Relaxed structures: Cmcm ZrSi2(010) on Pbam PbZrO3(001)

10 cells of ZrSi2(010) on 2 of PbZrO3(001), with [10-3] along [100]; the film is strained by +1.6% and +1.3% in the plane and −0.9% along its normal. The learned potential PET-MAD placed the film on the substrate, for up to three pairs of terminations. DFT then relaxed up to 6 Å on each side of the interface, with the rest of the substrate held and the rest of the film rigid, and the same atoms of each slab alone.

The interface (144 O, 48 Pb, 80 Si and 88 Zr atoms), relaxed in r2SCAN+rVV10:
360
Lattice="11.761 0 0 0 11.8044 0 0 0 50.4" pbc="T T F"
Pb 1.123 1.361 6.537
Pb 7.004 1.361 6.537
Pb 4.069 4.543 6.545
Pb 9.95 4.543 6.545
Pb 1.805 7.257 6.553
Pb 7.685 7.257 6.553
Pb 4.75 10.448 6.552
Pb 10.63 10.448 6.552
O 4.814 0.945 6.676
O 10.695 0.945 6.676
O 1.878 4.953 6.677
O 7.758 4.953 6.677
O 3.997 6.843 6.678
O 9.878 6.843 6.678
O 1.06 10.867 6.677
O 6.94 10.867 6.677
O 0.334 2.697 8.357
O 6.214 2.697 8.357
O 3.272 3.201 8.356
O 9.153 3.201 8.356
O 2.614 8.608 8.357
O 8.494 8.608 8.357
O 5.556 9.095 8.352
O 11.436 9.095 8.352
Zr 4.384 1.483 8.643
Zr 10.265 1.483 8.643
Zr 1.443 4.419 8.643
Zr 7.323 4.419 8.643
Zr 4.435 7.383 8.642
Zr 10.315 7.383 8.642
Zr 1.496 10.324 8.643
Zr 7.376 10.324 8.643
O 5.875 5.896 8.71
O 11.756 5.896 8.71
O 2.944 11.802 8.713
O 8.825 11.802 8.713
O 2.935 5.903 9.181
O 8.816 5.903 9.181
O 5.878 11.8 9.182
O 11.758 11.8 9.182
Pb 1.174 1.439 10.717
Pb 7.054 1.439 10.717
O 4.551 1.85 10.705
O 10.432 1.85 10.705
O 1.608 4.05 10.705
O 7.488 4.05 10.705
Pb 4.113 4.468 10.718
Pb 9.993 4.468 10.718
Pb 1.763 7.347 10.719
Pb 7.644 7.347 10.719
O 4.275 7.749 10.705
O 10.155 7.749 10.705
O 1.337 9.956 10.705
O 7.217 9.956 10.705
Pb 4.701 10.369 10.719
Pb 10.581 10.369 10.719
O 0 0 12.369
O 5.88 0 12.369
O 2.94 5.902 12.369
O 8.821 5.902 12.369
O 2.94 0 12.576
O 8.821 0 12.576
O 0 5.902 12.576
O 5.88 5.902 12.576
Zr 4.36 1.469 12.757
Zr 10.241 1.469 12.757
Zr 1.42 4.433 12.757
Zr 7.301 4.433 12.757
Zr 4.46 7.371 12.757
Zr 10.341 7.371 12.757
Zr 1.52 10.335 12.757
Zr 7.401 10.335 12.757
O 0.182 2.816 13.022
O 6.062 2.816 13.022
O 3.122 3.086 13.022
O 9.002 3.086 13.022
O 2.759 8.718 13.022
O 8.639 8.718 13.022
O 5.699 8.989 13.022
O 11.579 8.989 13.022
O 4.705 1.11 14.808
O 10.585 1.11 14.808
Pb 1.231 1.52 14.808
Pb 7.112 1.52 14.808
Pb 4.172 4.382 14.808
Pb 10.052 4.382 14.808
O 1.764 4.792 14.808
O 7.645 4.792 14.808
O 4.116 7.013 14.808
O 9.997 7.013 14.808
Pb 1.709 7.422 14.808
Pb 7.589 7.422 14.808
Pb 4.649 10.284 14.808
Pb 10.53 10.284 14.808
O 1.176 10.694 14.808
O 7.056 10.694 14.808
O 0.182 2.816 16.594
O 6.062 2.816 16.594
O 3.122 3.086 16.594
O 9.002 3.086 16.594
O 2.759 8.718 16.594
O 8.639 8.718 16.594
O 5.699 8.989 16.594
O 11.579 8.989 16.594
Zr 4.36 1.469 16.859
Zr 10.241 1.469 16.859
Zr 1.42 4.433 16.859
Zr 7.301 4.433 16.859
Zr 4.46 7.371 16.859
Zr 10.341 7.371 16.859
Zr 1.52 10.335 16.859
Zr 7.401 10.335 16.859
O 2.94 0 17.04
O 8.821 0 17.04
O 0 5.902 17.04
O 5.88 5.902 17.04
O 0 0 17.247
O 5.88 0 17.247
O 2.94 5.902 17.247
O 8.821 5.902 17.247
Pb 1.189 1.45 18.904
Pb 7.069 1.45 18.904
O 4.562 1.858 18.904
O 10.443 1.858 18.904
O 1.622 4.045 18.904
O 7.502 4.045 18.904
Pb 4.129 4.452 18.904
Pb 10.009 4.452 18.904
Pb 1.752 7.352 18.904
Pb 7.632 7.352 18.904
O 4.259 7.76 18.904
O 10.139 7.76 18.904
O 1.319 9.947 18.904
O 7.199 9.947 18.904
Pb 4.692 10.354 18.904
Pb 10.572 10.354 18.904
O 0 0 20.562
O 5.88 0 20.562
O 2.94 5.902 20.562
O 8.821 5.902 20.562
O 2.94 0 20.769
O 8.821 0 20.769
O 0 5.902 20.769
O 5.88 5.902 20.769
Zr 4.36 1.469 20.95
Zr 10.241 1.469 20.95
Zr 1.42 4.433 20.95
Zr 7.301 4.433 20.95
Zr 4.46 7.371 20.95
Zr 10.341 7.371 20.95
Zr 1.52 10.335 20.95
Zr 7.401 10.335 20.95
O 0.182 2.816 21.215
O 6.062 2.816 21.215
O 3.122 3.086 21.215
O 9.002 3.086 21.215
O 2.759 8.718 21.215
O 8.639 8.718 21.215
O 5.699 8.989 21.215
O 11.579 8.989 21.215
O 4.705 1.11 23.001
O 10.585 1.11 23.001
Pb 1.231 1.52 23.001
Pb 7.112 1.52 23.001
Pb 4.172 4.382 23.001
Pb 10.052 4.382 23.001
O 1.764 4.792 23.001
O 7.645 4.792 23.001
O 4.116 7.013 23.001
O 9.997 7.013 23.001
Pb 1.709 7.422 23.001
Pb 7.589 7.422 23.001
Pb 4.649 10.284 23.001
Pb 10.53 10.284 23.001
O 1.176 10.694 23.001
O 7.056 10.694 23.001
O 3.136 3.061 24.742
O 5.763 8.946 24.684
O 6.042 2.81 24.826
O 8.7 8.733 24.756
O 2.775 8.764 24.827
O 0.222 2.78 24.856
O 9.062 3.171 24.905
O 11.513 9.006 24.919
Zr 7.253 4.471 25.039
Zr 7.41 10.314 25.02
O 2.824 0.069 25.107
Zr 4.389 1.459 25.058
Zr 10.299 1.466 25.106
Zr 1.453 4.413 25.06
Zr 10.295 7.307 25.052
Zr 4.453 7.42 25.055
Zr 1.503 10.368 25.082
O 11.714 5.794 25.202
O 5.824 5.876 25.155
O 8.837 11.789 25.214
O 8.787 5.901 25.346
O 2.993 5.87 25.422
O 5.812 11.698 25.381
O 11.656 11.747 25.386
Pb 10.48 10.266 26.782
Pb 9.897 4.424 26.875
Pb 4.224 4.547 26.908
O 7.434 9.834 27.049
Pb 4.62 10.444 26.953
O 4.06 1.449 27.122
O 1.834 3.932 27.099
O 7.474 4.226 27.15
O 10.189 7.488 27.143
O 4.696 7.814 27.077
Pb 7.266 1.46 27.221
O 10.241 1.916 27.172
Pb 1.596 7.326 27.229
O 1.123 10.117 27.185
Pb 1.687 1.613 27.269
Pb 7.535 7.513 27.422
O 3.184 5.969 28.357
O 5.941 11.618 28.367
O 8.445 0.552 29.111
O 6.146 2.426 29.125
Zr 6.895 4.367 29.148
O 0.541 6.146 29.089
Zr 10.403 6.967 29.12
Zr 4.388 7.729 29.107
Zr 7.68 10.407 29.067
Zr 4.469 1.01 29.227
Zr 10.325 2.012 29.233
Zr 2.005 4.494 29.245
O 2.418 8.451 29.179
Zr 0.978 10.348 29.249
O 8.711 5.744 29.271
O 8.925 8.733 29.29
O 11.402 0.181 29.387
O 3.276 2.798 29.4
O 0.203 3.289 29.418
O 5.676 6.045 29.352
O 5.986 9.107 29.384
O 2.769 11.447 29.351
O 8.623 3.175 29.722
O 11.545 8.657 29.702
Zr 7.503 1.563 30.941
Zr 1.429 7.543 30.963
Zr 8.749 4.991 31.359
Zr 9.771 8.734 31.383
Zr 3.784 2.807 31.546
Zr 5.103 6.108 31.539
Zr 6.07 9.706 31.502
Zr 2.837 10.994 31.549
Zr 10.976 0.244 31.589
Zr 0.237 3.783 31.564
Si 5.118 0.452 31.887
Si 2.607 5.143 31.904
Si 8.493 10.981 31.943
Si 3.815 8.464 32.012
Si 6.27 3.832 32.063
Si 10.928 6.285 32.05
Si 7.438 7.377 32.119
Si 1.537 1.488 32.216
Si 9.791 2.54 32.175
Si 0.452 9.816 32.168
Si 6.791 11.566 33.533
Si 8.011 3.243 33.578
Si 4.441 4.466 33.647
Si 0.939 5.656 33.58
Si 9.211 6.849 33.633
Si 3.361 0.923 33.666
Si 5.624 7.962 33.654
Si 2.166 9.165 33.664
Si 10.318 10.35 33.652
Si 11.519 2.066 33.768
Zr 5.678 2.108 34.441
Zr 6.846 5.616 34.428
Zr 3.276 6.804 34.443
Zr 11.55 8.006 34.443
Zr 7.981 9.188 34.442
Zr 9.145 0.898 34.469
Zr 2.118 3.29 34.477
Zr 10.342 4.459 34.47
Zr 4.489 10.348 34.478
Zr 0.957 11.509 34.477
Si 5.061 0.322 36.577
Si 10.941 0.322 36.575
Si 1.532 1.502 36.577
Si 7.413 1.502 36.575
Si 3.885 2.682 36.575
Si 9.765 2.683 36.577
Si 0.356 3.863 36.575
Si 6.237 3.863 36.577
Si 2.708 5.044 36.577
Si 8.589 5.043 36.575
Si 5.061 6.224 36.575
Si 10.941 6.224 36.577
Si 1.532 7.404 36.575
Si 7.413 7.405 36.577
Si 3.885 8.585 36.577
Si 9.765 8.585 36.575
Si 0.356 9.765 36.577
Si 6.237 9.765 36.575
Si 2.708 10.945 36.575
Si 8.589 10.946 36.577
Zr 3.294 0.911 38.702
Zr 11.527 2.092 38.702
Zr 7.999 3.272 38.702
Zr 4.47 4.452 38.702
Zr 0.942 5.633 38.702
Zr 9.175 6.813 38.702
Zr 5.646 7.994 38.702
Zr 2.118 9.174 38.702
Zr 10.351 10.355 38.702
Zr 6.823 11.535 38.702
Si 9.175 0.911 39.481
Si 5.647 2.091 39.481
Si 2.119 3.272 39.481
Si 10.351 4.452 39.481
Si 6.823 5.633 39.481
Si 3.295 6.813 39.481
Si 11.527 7.994 39.481
Si 7.999 9.174 39.481
Si 4.471 10.355 39.481
Si 0.943 11.535 39.481
Si 10.939 0.32 41.032
Si 7.41 1.5 41.032
Si 3.882 2.68 41.032
Si 0.354 3.861 41.032
Si 8.586 5.041 41.032
Si 5.058 6.222 41.032
Si 1.53 7.402 41.032
Si 9.762 8.583 41.032
Si 6.234 9.763 41.032
Si 2.706 10.944 41.032
Zr 5.058 0.319 41.752
Zr 1.529 1.499 41.752
Zr 9.762 2.68 41.752
Zr 6.234 3.86 41.752
Zr 2.706 5.041 41.752
Zr 10.938 6.221 41.752
Zr 7.41 7.401 41.752
Zr 3.882 8.582 41.752
Zr 0.353 9.762 41.752
Zr 8.586 10.943 41.752
Si 3.291 0.914 43.903
Si 9.184 0.908 43.906
Si 5.656 2.088 43.906
Si 11.524 2.094 43.903
Si 2.128 3.269 43.906
Si 7.995 3.274 43.903
Si 10.361 4.449 43.906
Si 4.467 4.455 43.903
Si 0.939 5.635 43.903
Si 6.832 5.63 43.906
Si 3.304 6.81 43.906
Si 9.172 6.816 43.903
Si 5.643 7.996 43.903
Si 11.537 7.99 43.906
Si 2.115 9.177 43.903
Si 8.008 9.171 43.906
Si 4.48 10.351 43.906
Si 10.348 10.357 43.903
Si 0.952 11.532 43.906
Si 6.819 11.537 43.903

The strained slab of Cmcm ZrSi2(010) alone (80 Si and 40 Zr atoms), relaxed in r2SCAN+rVV10:
120
Lattice="11.761 0 0 0 11.8044 0 0 0 25.6" pbc="T T F"
Si 2.115 3.31 5.936
Si 11.563 8.028 5.926
Si 9.202 0.923 5.975
Si 4.479 10.411 5.991
Si 6.841 5.666 6.226
Zr 3.297 0.963 6.561
Zr 11.544 2.122 6.558
Zr 8.03 3.276 6.582
Zr 4.456 4.473 6.583
Zr 0.958 5.67 6.552
Zr 9.225 6.864 6.581
Zr 5.652 8.056 6.583
Zr 2.133 9.212 6.558
Zr 10.382 10.373 6.559
Zr 6.842 11.571 6.568
Si 10.373 4.485 7.247
Si 3.307 6.851 7.248
Si 5.659 2.121 7.257
Si 8.022 9.215 7.257
Si 0.959 11.57 7.255
Si 10.82 0.397 8.571
Si 7.559 1.491 8.587
Si 3.766 2.76 8.589
Si 0.506 3.853 8.57
Si 8.48 5.117 8.578
Si 5.199 6.218 8.58
Si 1.413 7.483 8.572
Si 9.914 8.576 8.589
Si 6.12 9.845 8.586
Si 2.86 10.938 8.57
Zr 5.098 0.424 9.532
Zr 1.523 1.466 9.529
Zr 9.807 2.783 9.531
Zr 6.23 3.833 9.524
Zr 2.744 5.149 9.531
Zr 10.936 6.186 9.531
Zr 7.45 7.503 9.524
Zr 3.873 8.553 9.53
Zr 0.396 9.87 9.53
Zr 8.582 10.911 9.532
Si 3.312 0.946 11.634
Si 9.192 0.946 11.636
Si 5.664 2.127 11.636
Si 11.545 2.126 11.634
Si 2.136 3.307 11.636
Si 8.016 3.307 11.634
Si 4.488 4.487 11.634
Si 10.368 4.488 11.636
Si 0.96 5.668 11.634
Si 6.84 5.668 11.636
Si 3.312 6.849 11.636
Si 9.193 6.848 11.634
Si 5.664 8.028 11.634
Si 11.545 8.029 11.636
Si 2.136 9.209 11.634
Si 8.016 9.21 11.636
Si 4.488 10.39 11.636
Si 10.369 10.389 11.634
Si 0.96 11.57 11.636
Si 6.84 11.57 11.634
Zr 10.954 0.355 13.761
Zr 7.426 1.536 13.761
Zr 3.898 2.716 13.761
Zr 0.37 3.897 13.761
Zr 8.602 5.077 13.761
Zr 5.074 6.257 13.761
Zr 1.546 7.438 13.761
Zr 9.778 8.618 13.761
Zr 6.25 9.799 13.761
Zr 2.722 10.979 13.761
Si 5.074 0.355 14.541
Si 1.546 1.536 14.541
Si 9.779 2.716 14.541
Si 6.251 3.896 14.541
Si 2.722 5.077 14.541
Si 10.955 6.257 14.541
Si 7.427 7.438 14.541
Si 3.898 8.618 14.541
Si 0.37 9.799 14.541
Si 8.603 10.979 14.541
Si 3.309 0.944 16.091
Si 11.542 2.124 16.091
Si 8.014 3.305 16.091
Si 4.486 4.485 16.091
Si 0.957 5.666 16.091
Si 9.19 6.846 16.091
Si 5.662 8.027 16.091
Si 2.133 9.207 16.091
Si 10.366 10.388 16.091
Si 6.838 11.568 16.091
Zr 9.19 0.943 16.812
Zr 5.661 2.124 16.812
Zr 2.133 3.304 16.812
Zr 10.366 4.485 16.812
Zr 6.837 5.665 16.812
Zr 3.309 6.846 16.812
Zr 11.542 8.026 16.812
Zr 8.014 9.206 16.812
Zr 4.485 10.387 16.812
Zr 0.957 11.567 16.812
Si 5.084 0.352 18.965
Si 10.951 0.357 18.963
Si 1.555 1.532 18.965
Si 7.423 1.538 18.963
Si 3.895 2.718 18.963
Si 9.788 2.713 18.965
Si 0.366 3.899 18.963
Si 6.26 3.893 18.965
Si 2.731 5.074 18.965
Si 8.599 5.079 18.963
Si 5.071 6.26 18.963
Si 10.964 6.254 18.965
Si 1.542 7.44 18.963
Si 7.436 7.434 18.965
Si 3.908 8.615 18.965
Si 9.775 8.621 18.963
Si 0.379 9.795 18.965
Si 6.247 9.801 18.963
Si 2.719 10.982 18.963
Si 8.612 10.976 18.965

The interface (144 O, 48 Pb, 80 Si and 88 Zr atoms), relaxed in r2SCAN+rVV10:
360
Lattice="11.761 0 0 0 11.8044 0 0 0 51.2" pbc="T T F"
Pb 0.816 1.592 6.784
Pb 6.697 1.592 6.784
Pb 3.758 4.315 6.783
Pb 9.639 4.315 6.783
Pb 1.85 7.668 7.126
Pb 7.73 7.668 7.126
O 4.185 7.847 7.088
O 10.066 7.847 7.088
O 1.24 9.854 7.087
O 7.12 9.854 7.087
Pb 4.792 10.034 7.12
Pb 10.672 10.034 7.12
O 1.671 3.641 7.25
O 7.551 3.641 7.25
O 4.606 2.264 7.25
O 10.486 2.264 7.25
O 0.28 0.316 8.677
O 6.161 0.316 8.677
O 3.228 5.578 8.682
O 9.108 5.578 8.682
O 0.258 6.092 8.919
O 6.138 6.092 8.919
O 3.192 11.617 8.915
O 9.073 11.617 8.915
Zr 4.489 7.271 9.053
Zr 10.369 7.271 9.053
Zr 1.544 10.436 9.052
Zr 7.425 10.436 9.052
Zr 4.364 1.495 9.188
Zr 10.244 1.495 9.188
Zr 1.427 4.406 9.187
Zr 7.307 4.406 9.187
O 2.529 8.52 9.193
O 8.41 8.52 9.193
O 5.467 9.186 9.192
O 11.347 9.186 9.192
O 2.973 2.888 9.694
O 8.853 2.888 9.694
O 0.034 3.013 9.692
O 5.915 3.013 9.692
O 4.12 7.146 11.117
O 10.001 7.146 11.117
O 1.182 10.557 11.116
O 7.062 10.557 11.116
O 4.71 1.018 11.196
O 10.591 1.018 11.196
Pb 1.242 1.542 11.175
Pb 7.123 1.542 11.175
Pb 4.179 4.365 11.175
Pb 10.06 4.365 11.175
O 1.774 4.884 11.197
O 7.654 4.884 11.197
Pb 1.685 7.46 11.185
Pb 7.566 7.46 11.185
Pb 4.629 10.252 11.187
Pb 10.509 10.252 11.187
O 0.182 2.816 12.959
O 6.062 2.816 12.959
O 3.122 3.086 12.959
O 9.002 3.086 12.959
O 2.759 8.718 12.959
O 8.639 8.718 12.959
O 5.699 8.989 12.959
O 11.579 8.989 12.959
Zr 4.36 1.469 13.224
Zr 10.241 1.469 13.224
Zr 1.42 4.433 13.224
Zr 7.301 4.433 13.224
Zr 4.46 7.371 13.224
Zr 10.341 7.371 13.224
Zr 1.52 10.335 13.224
Zr 7.401 10.335 13.224
O 2.94 0 13.404
O 8.821 0 13.404
O 0 5.902 13.404
O 5.88 5.902 13.404
O 0 0 13.611
O 5.88 0 13.611
O 2.94 5.902 13.611
O 8.821 5.902 13.611
Pb 1.189 1.45 15.269
Pb 7.069 1.45 15.269
O 4.562 1.858 15.269
O 10.443 1.858 15.269
O 1.622 4.045 15.269
O 7.502 4.045 15.269
Pb 4.129 4.452 15.269
Pb 10.009 4.452 15.269
Pb 1.752 7.352 15.269
Pb 7.632 7.352 15.269
O 4.259 7.76 15.269
O 10.139 7.76 15.269
O 1.319 9.947 15.269
O 7.199 9.947 15.269
Pb 4.692 10.354 15.269
Pb 10.572 10.354 15.269
O 0 0 16.927
O 5.88 0 16.927
O 2.94 5.902 16.927
O 8.821 5.902 16.927
O 2.94 0 17.134
O 8.821 0 17.134
O 0 5.902 17.134
O 5.88 5.902 17.134
Zr 4.36 1.469 17.314
Zr 10.241 1.469 17.314
Zr 1.42 4.433 17.314
Zr 7.301 4.433 17.314
Zr 4.46 7.371 17.314
Zr 10.341 7.371 17.314
Zr 1.52 10.335 17.314
Zr 7.401 10.335 17.314
O 0.182 2.816 17.579
O 6.062 2.816 17.579
O 3.122 3.086 17.579
O 9.002 3.086 17.579
O 2.759 8.718 17.579
O 8.639 8.718 17.579
O 5.699 8.989 17.579
O 11.579 8.989 17.579
O 4.705 1.11 19.366
O 10.585 1.11 19.366
Pb 1.231 1.52 19.366
Pb 7.112 1.52 19.366
Pb 4.172 4.382 19.366
Pb 10.052 4.382 19.366
O 1.764 4.792 19.366
O 7.645 4.792 19.366
O 4.116 7.013 19.366
O 9.997 7.013 19.366
Pb 1.709 7.422 19.366
Pb 7.589 7.422 19.366
Pb 4.649 10.284 19.366
Pb 10.53 10.284 19.366
O 1.176 10.694 19.366
O 7.056 10.694 19.366
O 0.182 2.816 21.151
O 6.062 2.816 21.151
O 3.122 3.086 21.151
O 9.002 3.086 21.151
O 2.759 8.718 21.151
O 8.639 8.718 21.151
O 5.699 8.989 21.151
O 11.579 8.989 21.151
Zr 4.36 1.469 21.417
Zr 10.241 1.469 21.417
Zr 1.42 4.433 21.417
Zr 7.301 4.433 21.417
Zr 4.46 7.371 21.417
Zr 10.341 7.371 21.417
Zr 1.52 10.335 21.417
Zr 7.401 10.335 21.417
O 2.94 0 21.597
O 8.821 0 21.597
O 0 5.902 21.597
O 5.88 5.902 21.597
O 0 0 21.804
O 5.88 0 21.804
O 2.94 5.902 21.804
O 8.821 5.902 21.804
Pb 1.189 1.45 23.462
Pb 7.069 1.45 23.462
O 4.562 1.858 23.462
O 10.443 1.858 23.462
O 1.622 4.045 23.462
O 7.502 4.045 23.462
Pb 4.129 4.452 23.462
Pb 10.009 4.452 23.462
Pb 1.752 7.352 23.462
Pb 7.632 7.352 23.462
O 4.259 7.76 23.462
O 10.139 7.76 23.462
O 1.319 9.947 23.462
O 7.199 9.947 23.462
Pb 4.692 10.354 23.462
Pb 10.572 10.354 23.462
O 0 0 25.12
O 5.88 0 25.12
O 2.94 5.902 25.12
O 8.821 5.902 25.12
O 2.924 0.016 25.32
O 5.852 5.88 25.294
O 0.024 5.91 25.388
Zr 4.358 1.487 25.5
Zr 10.25 1.498 25.486
Zr 1.427 4.389 25.534
Zr 7.295 4.444 25.507
Zr 4.481 7.392 25.478
Zr 10.329 7.388 25.487
Zr 1.529 10.336 25.495
Zr 7.384 10.291 25.538
O 8.818 11.802 25.473
O 0.147 2.833 25.718
O 3.112 3.084 25.728
O 8.698 8.769 25.686
O 5.727 8.971 25.716
O 6.059 2.821 25.786
O 8.951 3.052 25.802
O 2.756 8.706 25.759
O 11.62 8.977 25.794
Pb 1.61 7.321 27.376
O 4.613 1.037 27.54
O 10.63 1.16 27.544
Pb 7.185 1.428 27.474
O 7.636 4.98 27.515
O 4.183 6.988 27.527
O 10.025 7.139 27.541
Pb 10.419 10.415 27.482
O 1.177 10.769 27.545
Pb 1.324 1.474 27.63
Pb 10.133 4.36 27.571
Pb 4.146 4.521 27.578
O 1.692 4.616 27.697
Pb 7.539 7.465 27.702
Pb 4.704 10.322 27.679
O 7.138 10.456 27.717
O 8.686 2.795 28.939
O 5.797 3.125 29.004
O 2.645 8.629 29.091
Zr 7.354 4.309 29.445
Zr 4.508 1.543 29.535
Zr 10.219 1.506 29.549
Zr 10.377 7.317 29.537
O 11.42 9.24 29.505
Zr 1.579 10.276 29.523
O 9.298 5.466 29.639
O 6.277 6.295 29.566
Zr 4.312 7.392 29.553
O 3.402 11.437 29.608
O 0.43 0.451 29.656
O 2.758 2.598 29.784
O 11.469 3.227 29.794
O 8.56 8.435 29.78
O 5.52 9.123 29.804
O 9.229 11.512 29.842
O 6.254 0.372 29.944
Zr 1.492 4.445 29.887
O 3.394 5.549 29.906
O 0.378 6.292 29.889
Zr 7.402 10.36 29.908
Si 6.364 6.555 31.303
Si 11.15 9.276 31.323
Si 0.469 0.676 31.375
Si 9.542 5.43 31.38
Si 3.659 11.37 31.377
Si 8.537 2.127 31.946
Si 5.134 3.238 31.946
Si 2.634 8.046 31.869
Zr 6.183 0.771 32.205
Zr 2.71 2.087 32.236
Zr 10.987 3.181 32.208
Zr 3.831 5.607 32.213
Zr 0.293 6.714 32.216
Zr 8.628 7.98 32.173
Zr 5.102 9.089 32.19
Zr 9.713 11.505 32.229
Si 1.51 4.403 32.533
Zr 7.373 4.388 32.542
Si 7.413 10.267 32.544
Zr 1.503 10.305 32.551
Si 2.135 0.325 34.447
Si 7.961 0.295 34.426
Si 4.449 1.443 34.388
Si 10.334 1.45 34.383
Si 0.936 2.606 34.428
Si 3.289 3.83 34.431
Si 11.466 4.967 34.413
Si 2.072 6.206 34.429
Si 8.015 6.224 34.426
Si 10.33 7.349 34.374
Si 4.454 7.36 34.369
Si 6.828 8.499 34.407
Si 3.344 9.684 34.449
Si 9.184 9.71 34.413
Si 5.595 10.861 34.412
Si 6.762 2.572 34.46
Si 9.215 3.774 34.452
Si 5.574 5.042 34.46
Si 0.872 8.479 34.452
Si 11.455 10.929 34.452
Zr 0.334 0.865 36.566
Zr 8.566 2.045 36.566
Zr 5.038 3.226 36.566
Zr 1.51 4.406 36.566
Zr 9.743 5.587 36.566
Zr 6.214 6.767 36.566
Zr 2.686 7.948 36.566
Zr 10.919 9.128 36.566
Zr 7.39 10.308 36.566
Zr 3.862 11.489 36.566
Si 6.215 0.865 37.346
Si 2.687 2.045 37.346
Si 10.919 3.226 37.346
Si 7.391 4.406 37.346
Si 3.863 5.587 37.346
Si 0.334 6.767 37.346
Si 8.567 7.947 37.346
Si 5.039 9.128 37.346
Si 1.51 10.308 37.346
Si 9.743 11.489 37.346
Si 7.98 0.275 38.881
Si 4.452 1.456 38.881
Si 0.923 2.636 38.881
Si 9.156 3.817 38.881
Si 5.628 4.997 38.881
Si 2.099 6.178 38.881
Si 10.332 7.358 38.881
Si 6.804 8.539 38.881
Si 3.276 9.719 38.881
Si 11.508 10.899 38.881
Zr 2.099 0.276 39.659
Zr 10.332 1.456 39.659
Zr 6.803 2.637 39.659
Zr 3.275 3.817 39.659
Zr 11.508 4.998 39.659
Zr 7.98 6.178 39.659
Zr 4.451 7.358 39.659
Zr 0.923 8.539 39.659
Zr 9.156 9.719 39.659
Zr 5.627 10.9 39.659
Si 0.337 0.867 41.804
Si 6.215 0.867 41.804
Si 2.686 2.048 41.804
Si 8.57 2.048 41.804
Si 5.042 3.228 41.804
Si 10.919 3.228 41.804
Si 1.513 4.408 41.804
Si 7.391 4.409 41.804
Si 3.862 5.589 41.804
Si 9.746 5.589 41.804
Si 0.334 6.769 41.804
Si 6.218 6.769 41.804
Si 2.69 7.95 41.804
Si 8.567 7.95 41.804
Si 5.038 9.13 41.804
Si 10.922 9.13 41.804
Si 1.51 10.311 41.804
Si 7.394 10.311 41.804
Si 3.866 11.491 41.804
Si 9.743 11.491 41.804
Zr 7.977 0.273 43.911
Zr 4.448 1.454 43.911
Zr 0.92 2.634 43.911
Zr 9.153 3.815 43.911
Zr 5.624 4.995 43.911
Zr 2.096 6.176 43.911
Zr 10.329 7.356 43.911
Zr 6.8 8.537 43.911
Zr 3.272 9.717 43.911
Zr 11.505 10.897 43.911
Si 2.096 0.272 44.431
Si 10.329 1.453 44.431
Si 6.8 2.633 44.431
Si 3.272 3.814 44.431
Si 11.505 4.994 44.431
Si 7.976 6.175 44.431
Si 4.448 7.355 44.431
Si 0.92 8.536 44.431
Si 9.152 9.716 44.431
Si 5.624 10.896 44.431
